Relaxed structures from a DFT study of a free-standing (101) film of 5 cation layers cut from anatase (I41/amd) TiO2; bare

They can include metastable forms, forms that only their symmetry keeps from distorting, and reference structures, such as a clean host or a free molecule. Many lattices were held, and may come from another functional. Learned potentials proposed many of the starting structures, and made any amorphous part.

A film (20 O and 10 Ti atoms), relaxed in r2SCAN+rVV10:
30
Lattice="3.7747 0 0 1.8873 5.1251 0 0 0 30.3" pbc="T T F"
O 3.773 3.177 6.998
O 3.773 0.16 7.652
Ti 3.774 4.774 7.867
O 1.886 1.613 8.401
Ti 3.773 1.997 8.411
O 3.773 3.834 9.37
O 3.773 1.587 10.452
Ti 3.774 3.338 11.306
O 1.886 3.742 11.379
O 1.886 0.111 11.927
Ti 3.773 0.488 12.005
O 3.773 2.288 12.839
O 3.773 0.094 13.965
Ti 3.772 1.889 14.781
O 1.885 2.275 14.872
O 3.772 3.762 15.428
Ti 1.885 4.149 15.519
O 3.772 0.818 16.335
O 1.885 3.749 17.461
Ti 3.772 0.424 18.295
O 1.885 0.801 18.373
O 3.772 2.295 18.921
Ti 1.885 2.699 18.994
O 1.885 4.449 19.848
O 1.886 2.202 20.93
Ti 1.885 4.04 21.889
O 3.773 4.424 21.899
Ti 1.886 1.263 22.433
O 3.773 0.751 22.649
O 1.885 2.86 23.302
